Relaxed point defects in SrGaSbO (Pnma)

Each is one defect in a periodic cell, named by the atoms that it adds and removes. Nearby atoms may have rearranged, and its site needn't be the most stable one. Unless it was free, the lattice is the bulk crystal's, which may come from another functional.

One Sb vacancy (Ga16O16Sb15Sr16, charge +3), loosely relaxed in r2SCAN+rVV10:
63
Lattice="0 8.4959 -6.6437 0 -8.4959 -6.6437 -13.9755 0 0" pbc="T T T"
Sb -11.649 0.887 -12.325
Sr -7.449 -1.002 -11.882
Sr -0.689 -1.08 -11.327
Sb -4.69 1.091 -10.985
Ga -11.319 -1.118 -10.587
O -1.153 -3.192 -10.329
O -1.149 1.019 -10.294
O -12.841 3.186 -9.745
O -12.866 -1.09 -9.59
Ga -2.709 -3.183 -9.298
Ga -2.691 1.026 -9.23
Sb -9.196 -1.059 -9
Sb -9.237 -5.31 -8.925
Sr -13.426 -3.211 -8.577
Sr -13.359 1.067 -8.644
Sr -13.36 5.304 -8.643
Sr -6.256 -3.212 -8.024
Sr -6.182 1 -7.955
Sr -6.18 5.373 -7.957
Sb -2.302 -5.31 -7.716
Sb -2.269 -1.094 -7.677
Sb -2.292 3.186 -7.688
Ga -9.58 -7.431 -7.32
Ga -9.581 -3.187 -7.321
Ga -9.711 0.627 -7.086
Ga -9.708 5.746 -7.089
O -5.853 -5.311 -6.974
O -5.801 -1.115 -6.996
O -5.907 3.187 -7.018
O -5.803 7.488 -6.993
O -8.107 1.036 -6.353
O -8.104 5.339 -6.353
O -8.051 -7.425 -6.279
O -8.05 -3.195 -6.283
Ga -4.288 -5.31 -5.961
Ga -4.335 3.186 -5.978
Ga -4.255 -1.1 -5.936
Ga -4.254 7.474 -5.936
Sb -11.647 -3.016 -5.675
Sb -11.761 1.102 -5.582
Sb -11.763 5.269 -5.581
Sr -7.548 -5.309 -5.283
Sr -7.63 3.187 -5.301
Sr -7.448 -1.12 -5.244
Sr -0.689 -1.044 -4.681
Sr -0.727 3.186 -4.691
Sr -1.002 -5.311 -4.616
Ga -11.67 -5.309 -4.488
Sb -4.718 1.056 -4.397
Sb -4.718 5.318 -4.398
Sb -4.692 -3.214 -4.343
Ga -11.319 -1.007 -3.945
Ga -11.294 3.184 -3.939
O -1.15 -3.145 -3.65
O -1.153 1.067 -3.684
O -12.88 3.187 -2.99
O -12.864 -1.036 -2.946
Ga -2.71 1.06 -2.654
Ga -2.692 -3.151 -2.588
Sb -9.202 -1.061 -2.356
Sr -13.425 1.085 -1.936
Sr -6.259 1.087 -1.381
Sb -2.266 -1.03 -1.035

One Sb vacancy (Ga16O16Sb15Sr16, charge -3), relaxed in r2SCAN+rVV10:
63
Lattice="0 8.4959 -6.6437 0 -8.4959 -6.6437 -13.9755 0 0" pbc="T T T"
Sb -11.694 1.08 -12.338
Sr -8.087 -1.265 -12.174
Sr -0.558 -0.992 -11.325
Sb -4.675 1.073 -10.998
Ga -11.297 -0.976 -10.676
O -1.135 -3.136 -10.297
O -0.963 1.164 -10.276
O -12.832 -0.994 -9.588
Ga -10.411 3.185 -9.532
O -12.378 3.189 -9.416
Ga -2.564 1.125 -9.327
Ga -2.663 -3.181 -9.225
Sb -9.251 -5.31 -8.963
Sb -9.235 -0.899 -8.986
Sr -13.274 -3.136 -8.629
Sr -13.111 1.103 -8.533
Sr -13.113 5.271 -8.529
Sr -6.335 1.056 -8.067
Sr -6.327 5.318 -8.068
Sr -6.441 -3.167 -7.935
Sb -2.351 -1.008 -7.675
Sb -2.188 3.187 -7.654
Sb -2.308 -5.311 -7.601
Ga -9.819 1.542 -7.567
Ga -9.816 4.831 -7.567
Ga -9.758 -3.064 -7.492
O -5.765 3.186 -7.066
O -6.056 -5.311 -6.91
O -6 -1.003 -6.914
O -5.998 7.377 -6.912
O -8.197 1.338 -6.576
O -8.191 5.034 -6.58
O -8.244 -7.532 -6.358
O -8.239 -3.088 -6.359
Ga -4.453 -5.308 -5.954
Ga -4.257 3.185 -5.964
Ga -4.421 -1.02 -5.913
Ga -4.42 7.396 -5.909
Sb -11.696 -3.208 -5.688
Sr -8.086 -0.859 -5.527
Sb -11.681 1.021 -5.514
Sb -11.683 5.351 -5.508
Sr -8.261 -5.309 -5.441
Sr -7.555 3.186 -5.286
Sr -0.56 -1.131 -4.679
Sr -0.077 -5.31 -4.64
Sr -0.619 3.187 -4.609
Sb -4.671 -3.193 -4.354
Sb -4.73 1.099 -4.316
Sb -4.729 5.272 -4.315
Ga -11.297 -1.148 -4.034
Ga -11.324 3.186 -4.005
O -1.134 1.013 -3.653
O -0.962 -3.288 -3.63
O -12.832 -1.133 -2.947
O -12.866 3.185 -2.904
Ga -2.564 -3.247 -2.683
Ga -2.663 1.055 -2.583
Sb -9.235 -1.223 -2.341
Sr -13.272 1.008 -1.986
Sr -6.445 1.041 -1.289
Sb -2.352 -1.116 -1.025
Ga -9.762 0.939 -0.848

One Sb vacancy (Ga16O16Sb15Sr16, charge +1), loosely relaxed in r2SCAN+rVV10:
63
Lattice="0 8.4959 -6.6437 0 -8.4959 -6.6437 -13.9755 0 0" pbc="T T T"
Sb -11.658 1.198 -12.199
Sr -7.601 -1.069 -11.957
Sr -0.694 -1.05 -11.317
Sb -4.727 1.068 -11.012
Ga -11.33 -0.994 -10.721
O -1.117 -3.19 -10.303
O -1.119 1.098 -10.326
Ga -10.941 3.157 -10.114
O -12.859 -1.063 -9.653
O -12.719 3.18 -9.465
Ga -2.676 -3.201 -9.275
Ga -2.682 1.09 -9.303
Sb -9.277 -1.08 -9.008
Sb -9.226 -5.312 -8.936
Sr -13.311 -3.177 -8.591
Sr -13.375 1.043 -8.585
Sr -13.371 5.322 -8.588
Sr -6.326 -3.205 -7.995
Sr -6.236 1.03 -8.016
Sr -6.241 5.357 -8.014
Sb -2.295 -5.314 -7.659
Sb -2.296 -1.055 -7.705
Sb -2.304 3.184 -7.674
Ga -9.684 -7.421 -7.302
Ga -9.691 -3.196 -7.306
Ga -9.759 0.857 -7.322
Ga -9.757 5.557 -7.286
O -5.869 -1.071 -6.998
O -5.898 3.194 -7.036
O -5.861 7.453 -6.997
O -5.936 -5.309 -6.941
O -8.156 1.121 -6.474
O -8.152 5.268 -6.456
O -8.106 -7.456 -6.304
O -8.111 -3.158 -6.31
Ga -4.347 -5.31 -5.955
Ga -4.308 -1.073 -5.961
Ga -4.344 3.188 -5.976
Ga -4.298 7.445 -5.962
Sb -11.731 1.086 -5.607
Sb -11.734 5.274 -5.605
Sb -11.63 -3.336 -5.544
Sr -7.767 -5.306 -5.272
Sr -7.624 -1.037 -5.33
Sr -7.658 3.188 -5.344
Sr -0.444 -5.313 -4.677
Sr -0.696 -1.077 -4.675
Sr -0.665 3.184 -4.668
Sb -4.731 -3.192 -4.37
Sb -4.724 1.059 -4.379
Sb -4.718 5.314 -4.378
Ga -11.332 -1.136 -4.08
Ga -11.274 3.182 -3.99
O -1.119 -3.227 -3.684
O -1.119 1.063 -3.66
O -12.861 -1.064 -3.012
O -12.835 3.186 -2.977
Ga -2.682 -3.221 -2.663
Ga -2.68 1.074 -2.634
Sb -9.267 -1.042 -2.377
Sr -13.309 1.051 -1.952
Sr -6.329 1.086 -1.355
Sb -2.294 -1.076 -1.07

One Sb vacancy (Ga16O16Sb15Sr16, charge -1), relaxed in r2SCAN+rVV10:
63
Lattice="0 8.4959 -6.6437 0 -8.4959 -6.6437 -13.9755 0 0" pbc="T T T"
Sb -11.517 1.383 -12.156
Sr -0.657 -1.008 -11.329
Sb -4.723 1.078 -10.96
Ga -11.244 -0.931 -10.796
O -1.12 -3.138 -10.306
O -1.021 1.154 -10.322
Ga -10.953 3.636 -10.231
O -12.795 -1.034 -9.756
O -12.673 3.331 -9.496
Ga -2.594 1.127 -9.314
Ga -2.657 -3.178 -9.246
Sb -9.262 -5.162 -8.961
Sb -9.275 -0.763 -8.949
Sr -13.134 1.117 -8.678
Sr -13.278 -3.096 -8.63
Sr -13.362 5.411 -8.516
Sr -6.399 -3.234 -7.981
Sr -6.305 0.941 -7.99
Sr -6.244 5.215 -8.027
Sb -2.261 -1.021 -7.697
Sb -2.19 3.201 -7.679
Sb -2.305 -5.29 -7.616
Ga -9.76 4.059 -7.564
Ga -9.689 -7.395 -7.471
Ga -9.704 -2.995 -7.381
Ga -9.663 1.45 -7.227
O -5.743 3.078 -7.043
O -5.977 -5.361 -6.947
O -5.862 -1.129 -6.949
O -6.056 7.291 -6.872
O -8.221 4.806 -6.758
O -8.164 -7.527 -6.365
O -8.175 -3.174 -6.304
O -8.068 1.068 -6.292
Ga -4.215 3.121 -5.973
Ga -4.396 -5.341 -5.948
Ga -4.296 -1.097 -5.934
Ga -4.492 7.378 -5.848
Sb -11.586 5.276 -5.703
Sr -8.243 7.117 -5.707
Sb -11.732 -3.065 -5.627
Sb -11.762 1.108 -5.552
Sr -7.898 -5.382 -5.365
Sr -7.703 -1.062 -5.268
Sr -7.464 3.095 -5.24
Sr -0.398 -5.214 -4.661
Sr -0.61 -0.998 -4.659
Sr -0.609 3.213 -4.639
Sb -4.722 -3.224 -4.364
Sb -4.666 1.037 -4.333
Sb -4.714 5.214 -4.323
Ga -11.322 -0.99 -3.964
Ga -11.331 3.234 -3.988
O -1.108 -3.141 -3.661
O -1.111 1.101 -3.593
O -12.88 -1.003 -2.905
O -12.861 3.24 -2.897
Ga -2.67 -3.19 -2.646
Ga -2.667 1.083 -2.568
Sb -9.294 -1.104 -2.301
Sr -13.298 1.122 -1.889
Sr -6.355 0.954 -1.303
Sb -2.424 -1.074 -0.989

One Sb vacancy (Ga16O16Sb15Sr16, charge +2, atomic moments summing to 0.4 μB), relaxed in r2SCAN+rVV10:
63
Lattice="0 8.4959 -6.6437 0 -8.4959 -6.6437 -13.9755 0 0" pbc="T T T"
Sb -11.688 1.059 -12.272
Sr -7.495 -1.022 -11.896
Sr -0.71 -1.049 -11.325
Sb -4.704 1.077 -11.005
Ga -11.343 -1.036 -10.667
Ga -11.191 3.185 -10.654
O -1.148 -3.183 -10.327
O -1.119 1.095 -10.323
O -12.876 -1.065 -9.626
O -12.719 3.185 -9.595
Ga -2.701 -3.188 -9.288
Ga -2.674 1.082 -9.286
Sb -9.246 -1.073 -9.016
Sb -9.238 -5.31 -8.92
Sr -13.382 -3.187 -8.603
Sr -13.357 1.067 -8.609
Sr -13.359 5.3 -8.611
Sr -6.304 -3.213 -8.009
Sr -6.215 1.009 -7.983
Sr -6.219 5.369 -7.98
Sb -2.313 -5.31 -7.681
Sb -2.275 -1.059 -7.706
Sb -2.297 3.184 -7.681
Ga -9.646 -7.429 -7.301
Ga -9.647 -3.189 -7.304
Ga -9.733 0.672 -7.14
Ga -9.736 5.705 -7.137
O -5.904 -5.309 -6.957
O -5.829 -1.1 -7.002
O -5.913 3.189 -7.024
O -5.831 7.476 -6.999
O -8.125 1.057 -6.384
O -8.129 5.325 -6.376
O -8.093 -7.445 -6.282
O -8.092 -3.171 -6.288
Ga -4.325 -5.309 -5.955
Ga -4.271 -1.08 -5.96
Ga -4.345 3.187 -5.976
Ga -4.271 7.454 -5.96
Sb -11.685 -3.185 -5.628
Sb -11.761 1.096 -5.578
Sb -11.754 5.274 -5.579
Sr -7.661 -5.307 -5.271
Sr -7.498 -1.096 -5.259
Sr -7.651 3.19 -5.314
Sr -0.584 -5.311 -4.712
Sr -0.71 -1.079 -4.679
Sr -0.717 3.184 -4.678
Sb -4.705 -3.201 -4.361
Sb -4.73 1.058 -4.392
Sb -4.728 5.316 -4.391
Ga -11.341 -1.092 -4.024
Ga -11.287 3.183 -3.954
O -1.122 -3.223 -3.68
O -1.147 1.056 -3.682
O -12.874 -1.064 -2.983
O -12.871 3.185 -2.99
Ga -2.677 -3.21 -2.642
Ga -2.701 1.063 -2.644
Sb -9.251 -1.05 -2.367
Sr -13.381 1.058 -1.96
Sr -6.305 1.092 -1.365
Sb -2.275 -1.067 -1.064

One Sb vacancy (Ga16O16Sb15Sr16, charge -2, atomic moments summing to 0.4 μB), relaxed in r2SCAN+rVV10:
63
Lattice="0 8.4959 -6.6437 0 -8.4959 -6.6437 -13.9755 0 0" pbc="T T T"
Sb -11.635 1.161 -12.251
Sr -7.995 -1.231 -12.174
Sr -0.583 -1.011 -11.318
Sb -4.695 1.063 -11.014
Ga -11.303 -0.978 -10.698
O -1.115 -3.152 -10.285
O -1.017 1.147 -10.292
O -12.825 -1.008 -9.596
Ga -2.613 1.119 -9.326
O -12.483 3.187 -9.308
Ga -2.653 -3.187 -9.229
Ga -10.581 3.188 -9.121
Sb -9.229 -5.311 -8.98
Sb -9.215 -1.037 -9.023
Sr -13.241 -3.154 -8.619
Sr -13.247 1.061 -8.516
Sr -13.25 5.311 -8.513
Sr -6.3 1.054 -8.075
Sr -6.304 5.32 -8.073
Sr -6.386 -3.178 -7.953
Sb -2.346 -1.013 -7.674
Sb -2.247 3.184 -7.658
Sb -2.287 -5.312 -7.608
Ga -9.839 1.242 -7.648
Ga -9.841 5.132 -7.645
Ga -9.734 -7.484 -7.433
Ga -9.733 -3.137 -7.433
O -5.832 3.188 -7.051
O -6.006 -5.311 -6.917
O -5.966 -1.009 -6.94
O -5.966 7.383 -6.94
O -8.231 1.285 -6.652
O -8.233 5.093 -6.647
O -8.186 -7.494 -6.349
O -8.184 -3.125 -6.349
Ga -4.407 -5.311 -5.951
Ga -4.311 3.186 -5.961
Ga -4.399 -1.015 -5.917
Ga -4.399 7.388 -5.918
Sb -11.63 -3.285 -5.609
Sb -11.672 1.017 -5.567
Sb -11.674 5.356 -5.569
Sr -7.997 -0.89 -5.534
Sr -8.066 -5.31 -5.37
Sr -7.673 3.188 -5.38
Sr -0.584 -1.114 -4.675
Sr -0.147 -5.31 -4.621
Sr -0.625 3.187 -4.628
Sb -4.698 -3.186 -4.376
Sb -4.731 1.096 -4.32
Sb -4.733 5.277 -4.323
Ga -11.302 -1.146 -4.054
Ga -11.289 3.186 -4.051
O -1.018 -3.273 -3.648
O -1.114 1.028 -3.643
O -12.825 -1.118 -2.954
O -12.827 3.186 -2.957
Ga -2.615 -3.245 -2.683
Ga -2.653 1.062 -2.586
Sb -9.214 -1.086 -2.382
Sr -13.24 1.029 -1.978
Sr -6.388 1.055 -1.311
Sb -2.344 -1.113 -1.031

One Sr vacancy (Ga16O16Sb16Sr15, charge -2), relaxed in r2SCAN+rVV10:
63
Lattice="0 8.4959 -6.6437 0 -8.4959 -6.6437 -13.9755 0 0" pbc="T T T"
Sb -11.784 1.092 -12.259
Sr -7.585 -1.111 -11.867
Sr -0.668 -1.055 -11.326
Sb -4.699 1.048 -11.025
Ga -11.329 -1.023 -10.688
Ga -11.282 3.186 -10.648
O -1.113 -3.192 -10.335
O -1.097 1.076 -10.316
O -12.882 -1.06 -9.633
O -12.836 3.187 -9.583
Ga -2.645 -3.223 -9.255
Ga -2.669 1.058 -9.305
Sb -9.213 3.186 -9.012
Sb -9.275 -5.314 -8.885
Sb -9.341 -1.053 -8.943
Sr -13.304 -3.188 -8.629
Sr -13.311 1.059 -8.608
Sr -13.313 5.313 -8.607
Sr -6.397 1.074 -8.053
Sr -6.396 5.296 -8.053
Sr -6.432 -3.226 -7.863
Sb -2.246 -1.054 -7.694
Sb -2.287 3.187 -7.688
Sb -2.17 -5.309 -7.645
Ga -9.684 1.113 -7.366
Ga -9.683 5.258 -7.367
Ga -9.706 -7.451 -7.286
O -5.595 -5.31 -7.254
Ga -9.702 -3.169 -7.289
O -5.83 -1.007 -6.994
O -5.876 3.185 -6.999
O -5.83 7.38 -6.998
O -8.195 -7.674 -6.308
O -8.191 -2.943 -6.311
O -8.133 1.083 -6.306
O -8.133 5.291 -6.307
Ga -4.314 -5.309 -5.966
Ga -4.283 -1.033 -5.956
Ga -4.284 7.408 -5.959
Ga -4.33 3.188 -5.948
Sb -11.787 -3.214 -5.614
Sb -11.703 1.07 -5.609
Sb -11.696 5.304 -5.608
Sr -7.637 3.187 -5.274
Sr -7.585 -1.011 -5.223
Sr -0.603 -5.31 -4.682
Sr -0.67 -1.068 -4.683
Sr -0.622 3.186 -4.697
Sb -4.696 -3.167 -4.378
Sb -4.698 1.077 -4.312
Sb -4.7 5.303 -4.312
Ga -11.329 -1.099 -4.044
Ga -11.271 3.186 -3.999
O -1.096 -3.199 -3.673
O -1.111 1.069 -3.689
O -12.882 -1.066 -2.991
O -12.844 3.187 -2.986
Ga -2.667 -3.181 -2.66
Ga -2.644 1.102 -2.611
Sb -9.339 -1.07 -2.291
Sr -13.3 1.064 -1.985
Sr -6.436 1.102 -1.219
Sb -2.245 -1.066 -1.052

One Sr vacancy (Ga16O16Sb16Sr15, charge -1, atomic moments summing to 0.5 μB), relaxed in r2SCAN+rVV10:
63
Lattice="0 8.4959 -6.6437 0 -8.4959 -6.6437 -13.9755 0 0" pbc="T T T"
Sb -11.788 1.087 -12.257
Sr -7.567 -1.114 -11.876
Sr -0.689 -1.062 -11.325
Sb -4.698 1.036 -11.021
Ga -11.33 -1.047 -10.67
Ga -11.289 3.185 -10.636
O -1.123 -3.196 -10.331
O -1.108 1.07 -10.316
O -12.888 -1.065 -9.637
O -12.844 3.186 -9.588
Ga -2.653 -3.223 -9.25
Ga -2.677 1.056 -9.297
Sb -9.214 3.185 -9.033
Sb -9.276 -5.31 -8.905
Sb -9.329 -1.065 -8.947
Sr -13.333 -3.19 -8.626
Sr -13.336 1.057 -8.607
Sr -13.337 5.313 -8.606
Sr -6.372 1.079 -8.053
Sr -6.367 5.294 -8.054
Sr -6.398 -3.219 -7.873
Sb -2.245 -1.054 -7.694
Sb -2.288 3.188 -7.691
Sb -2.176 -5.308 -7.639
Ga -9.68 1.104 -7.355
Ga -9.674 5.27 -7.358
Ga -9.707 -7.417 -7.253
O -5.575 -5.309 -7.26
Ga -9.707 -3.202 -7.253
O -5.821 -1.002 -6.997
O -5.862 3.186 -6.997
O -5.823 7.378 -6.999
O -8.179 -7.675 -6.331
O -8.178 -2.935 -6.335
O -8.125 1.088 -6.317
O -8.12 5.289 -6.317
Ga -4.275 -1.027 -5.957
Ga -4.277 7.404 -5.959
Ga -4.323 -5.312 -5.943
Ga -4.313 3.188 -5.949
Sb -11.788 -3.214 -5.612
Sb -11.703 1.065 -5.62
Sb -11.702 5.304 -5.622
Sr -7.608 3.188 -5.277
Sr -7.565 -1.004 -5.233
Sr -0.638 -5.31 -4.668
Sr -0.689 -1.062 -4.679
Sr -0.644 3.186 -4.698
Sb -4.7 -3.161 -4.38
Sb -4.696 1.083 -4.314
Sb -4.697 5.297 -4.315
Ga -11.329 -1.083 -4.029
Ga -11.285 3.184 -3.999
O -1.109 -3.194 -3.672
O -1.12 1.073 -3.685
O -12.885 -1.063 -2.994
O -12.852 3.186 -2.988
Ga -2.678 -3.178 -2.654
Ga -2.65 1.102 -2.605
Sb -9.334 -1.057 -2.306
Sr -13.329 1.064 -1.983
Sr -6.401 1.098 -1.23
Sb -2.245 -1.066 -1.049

One Ga vacancy (Ga15O16Sb16Sr16, charge -3), loosely relaxed in r2SCAN+rVV10:
63
Lattice="0 8.4959 -6.6437 0 -8.4959 -6.6437 -13.9755 0 0" pbc="T T T"
Sb -11.736 1.061 -12.249
Sr -7.735 -1.099 -11.942
Sr -0.569 -1.062 -11.319
Sb -4.681 1.064 -10.975
Ga -11.212 -1.127 -10.673
Ga -11.21 3.249 -10.672
O -1.119 -3.19 -10.335
O -1.004 1.063 -10.275
O -12.8 -1.122 -9.648
O -12.796 3.243 -9.645
Ga -2.667 -3.184 -9.289
Ga -2.58 1.063 -9.274
Sb -9.314 -5.292 -8.896
Sb -9.265 -0.906 -8.919
Sb -9.261 3.039 -8.919
Sr -12.991 1.06 -8.66
Sr -13.334 -3.175 -8.585
Sr -13.334 5.296 -8.584
Sr -6.449 -3.181 -8.046
Sr -6.446 5.303 -8.042
Sr -6.542 1.06 -7.944
Sb -2.29 -5.313 -7.671
Sb -2.25 -1.065 -7.674
Sb -2.251 3.19 -7.671
Ga -9.702 -3.062 -7.431
Ga -9.702 5.195 -7.431
Ga -9.708 -7.432 -7.338
O -5.897 -5.308 -6.993
O -5.851 -1.122 -7.037
O -5.859 3.243 -7.029
O -5.897 7.434 -6.995
O -8.153 -7.433 -6.275
O -8.171 -3.179 -6.347
O -8.172 5.31 -6.347
O -7.776 1.054 -6.054
Ga -4.342 -5.313 -5.957
Ga -4.338 -1.062 -5.978
Ga -4.344 3.183 -5.974
Ga -4.344 7.439 -5.958
Sb -11.719 -3.141 -5.626
Sb -11.609 1.066 -5.593
Sb -11.724 5.262 -5.628
Sr -7.736 -5.269 -5.302
Sr -7.731 -1.031 -5.3
Sr -7.758 3.146 -5.314
Sr -0.564 -5.311 -4.677
Sr -0.574 -1.038 -4.681
Sr -0.572 3.16 -4.683
Sb -4.717 -3.18 -4.359
Sb -4.717 5.306 -4.36
Sb -4.728 1.058 -4.347
Ga -11.332 -0.989 -4.002
Ga -11.332 3.114 -4.001
O -1.118 -3.187 -3.691
O -1.112 1.062 -3.654
O -12.869 -1.103 -2.905
O -12.868 3.224 -2.904
Ga -2.667 -3.192 -2.646
Ga -2.682 1.061 -2.647
Sb -9.309 -1.074 -2.255
Sr -13.282 1.061 -1.987
Sr -6.424 1.063 -1.354
Sb -2.29 -1.065 -1.032

One Ga vacancy (Ga15O16Sb16Sr16, charge -2, atomic moments summing to 0.4 μB), loosely relaxed in r2SCAN+rVV10:
63
Lattice="0 8.4959 -6.6437 0 -8.4959 -6.6437 -13.9755 0 0" pbc="T T T"
Sb -11.746 1.065 -12.27
Sr -7.712 -1.094 -11.951
Sr -0.597 -1.064 -11.319
Sb -4.679 1.063 -10.985
Ga -11.247 -1.078 -10.673
Ga -11.242 3.208 -10.672
O -1.117 -3.192 -10.331
O -1.035 1.063 -10.287
O -12.815 -1.102 -9.635
O -12.808 3.224 -9.631
Ga -2.664 -3.18 -9.285
Ga -2.6 1.061 -9.269
Sb -9.304 -5.252 -8.911
Sb -9.264 -0.787 -8.931
Sb -9.258 2.929 -8.932
Sr -13.332 -3.182 -8.588
Sr -13.118 1.061 -8.621
Sr -13.337 5.299 -8.582
Sr -6.391 -3.194 -8.023
Sr -6.43 1.061 -7.952
Sr -6.394 5.318 -8.023
Sb -2.291 -5.311 -7.675
Sb -2.241 -1.064 -7.668
Sb -2.25 3.187 -7.669
Ga -9.705 -3.028 -7.395
Ga -9.701 5.166 -7.398
Ga -9.702 -7.432 -7.338
O -5.895 -5.316 -6.986
O -5.835 -1.123 -7.03
O -5.845 3.246 -7.025
O -5.895 7.441 -6.985
O -8.155 -3.164 -6.355
O -8.155 5.296 -6.352
O -8.151 -7.435 -6.284
O -7.835 1.056 -6.174
Ga -4.335 -5.318 -5.953
Ga -4.324 -1.071 -5.964
Ga -4.332 3.192 -5.962
Ga -4.334 7.441 -5.953
Sb -11.706 -3.148 -5.599
Sb -11.602 1.058 -5.614
Sb -11.696 5.271 -5.597
Sr -7.717 -5.273 -5.314
Sr -7.71 -0.999 -5.319
Sr -7.729 3.119 -5.328
Sr -0.588 -5.308 -4.677
Sr -0.591 -1.038 -4.676
Sr -0.588 3.155 -4.679
Sb -4.719 -3.192 -4.355
Sb -4.731 1.059 -4.357
Sb -4.718 5.315 -4.354
Ga -11.343 -0.983 -3.998
Ga -11.335 3.102 -3.999
O -1.118 -3.188 -3.684
O -1.136 1.061 -3.659
O -12.873 -1.096 -2.905
O -12.87 3.211 -2.912
Ga -2.668 -3.196 -2.642
Ga -2.7 1.061 -2.645
Sb -9.307 -1.112 -2.274
Sr -13.321 1.059 -1.984
Sr -6.399 1.061 -1.355
Sb -2.292 -1.066 -1.035

One interstitial O atom (Ga16O17Sb16Sr16, charge -2), loosely relaxed in r2SCAN+rVV10:
65
Lattice="0 8.4959 -6.6437 0 -8.4959 -6.6437 -13.9755 0 0" pbc="T T T"
Sb -11.746 1.059 -12.226
Sr -7.503 -1.057 -11.916
Sr -0.694 -1.043 -11.295
Sb -4.752 1.059 -10.911
Ga -11.317 -1.053 -10.628
Ga -11.315 3.175 -10.626
O -1.118 -3.154 -10.33
O -1.168 1.063 -10.272
O -12.865 -1.036 -9.587
O -12.863 3.159 -9.584
Ga -2.703 -3.141 -9.32
Ga -2.719 1.061 -9.214
Sb -9.312 -5.309 -8.899
Sb -9.26 -1.055 -8.915
Sb -9.255 3.179 -8.909
Sr -13.357 -3.174 -8.6
Sr -13.401 1.061 -8.558
Sr -13.355 5.297 -8.599
Sr -6.29 -3.172 -7.998
Sr -6.285 5.296 -7.995
Sr -6.282 1.06 -7.902
Sb -2.078 -5.154 -7.657
Sb -2.284 -1.06 -7.661
Sb -2.284 3.18 -7.652
Ga -9.701 -7.434 -7.272
Ga -9.645 -3.18 -7.293
Ga -9.645 1.061 -7.286
Ga -9.644 5.306 -7.295
O -5.924 -5.297 -7.073
O -5.924 7.424 -7.075
O -5.848 -1.073 -6.94
O -5.849 3.193 -6.941
Ga -4.268 -5.798 -6.374
Ga -4.268 7.929 -6.381
O -8.094 -3.185 -6.265
O -8.093 5.31 -6.266
O -8.151 -7.433 -6.242
O -8.105 1.061 -6.228
Ga -4.301 -1.112 -5.864
Ga -4.304 3.232 -5.863
Sb -11.711 -3.191 -5.59
Sb -11.717 1.061 -5.592
Sb -11.704 5.312 -5.589
Sr -7.504 -5.313 -5.272
Sr -7.572 -1.083 -5.229
Sr -7.572 3.206 -5.231
Sr -0.691 -5.329 -4.653
Sr -0.774 -1.038 -4.6
Sr -0.771 3.161 -4.601
Sb -4.709 -3.284 -4.386
Sb -4.707 5.401 -4.385
Sb -4.629 1.057 -4.34
Ga -11.336 -1.065 -3.996
Ga -11.335 3.188 -3.996
O -1.118 -3.221 -3.684
O -1.177 1.063 -3.6
O -12.887 -1.067 -2.965
O -12.885 3.191 -2.964
Ga -2.705 -3.238 -2.677
Ga -2.738 1.066 -2.377
Sb -9.31 -1.061 -2.259
Sr -13.392 1.063 -1.951
Sr -6.515 1.063 -1.516
Sb -2.076 -1.214 -1.027
O -4.214 1.066 -0.846

One interstitial O atom (Ga16O17Sb16Sr16, charge -1, atomic moments summing to 0.5 μB), relaxed in r2SCAN+rVV10:
65
Lattice="0 8.4959 -6.6437 0 -8.4959 -6.6437 -13.9755 0 0" pbc="T T T"
Sb -11.742 1.06 -12.211
Sr -7.532 -1.055 -11.897
Sr -0.649 -1.041 -11.301
Sb -4.738 1.061 -10.922
Ga -11.305 -1.057 -10.624
Ga -11.302 3.178 -10.622
O -1.103 -3.148 -10.316
O -1.143 1.065 -10.277
O -12.851 -1.039 -9.577
O -12.848 3.163 -9.573
Ga -2.682 -3.146 -9.312
Ga -2.702 1.062 -9.242
Sb -9.316 -5.306 -8.891
Sb -9.254 -1.058 -8.904
Sb -9.251 3.181 -8.903
Sr -13.324 -3.173 -8.585
Sr -13.369 1.062 -8.553
Sr -13.326 5.297 -8.584
Sr -6.324 -3.18 -7.982
Sr -6.323 5.302 -7.979
Sr -6.33 1.061 -7.938
Sb -2.049 -5.157 -7.652
Sb -2.285 -1.051 -7.672
Sb -2.285 3.169 -7.672
Ga -9.715 -7.432 -7.265
Ga -9.656 -3.176 -7.285
Ga -9.654 1.061 -7.293
Ga -9.653 5.302 -7.286
O -5.932 -5.299 -7.041
O -5.864 -1.063 -6.955
O -5.866 3.184 -6.955
O -5.937 7.425 -7.046
Ga -4.273 -5.856 -6.437
Ga -4.277 7.978 -6.441
O -8.103 -3.188 -6.254
O -8.101 5.312 -6.253
O -8.165 -7.431 -6.23
O -8.112 1.062 -6.235
Ga -4.291 -1.075 -5.942
Ga -4.293 3.198 -5.94
Sb -11.711 -3.189 -5.582
Sb -11.719 1.06 -5.585
Sb -11.71 5.311 -5.584
Sr -7.531 -5.315 -5.252
Sr -7.607 -1.074 -5.237
Sr -7.608 3.197 -5.236
Sr -0.643 -5.329 -4.658
Sr -0.753 -1.043 -4.603
Sr -0.751 3.167 -4.602
Sb -4.727 -3.138 -4.336
Sb -4.634 1.062 -4.338
Sb -4.73 5.263 -4.338
Ga -11.336 -1.066 -3.99
Ga -11.336 3.189 -3.991
O -1.105 -3.225 -3.671
O -1.171 1.062 -3.584
O -12.888 -1.067 -2.956
O -12.886 3.19 -2.955
Ga -2.683 -3.232 -2.666
Ga -2.73 1.06 -2.402
Sb -9.313 -1.063 -2.248
Sr -13.366 1.062 -1.941
Sr -6.568 1.064 -1.51
Sb -2.051 -1.221 -1.009
O -4.237 1.062 -0.911
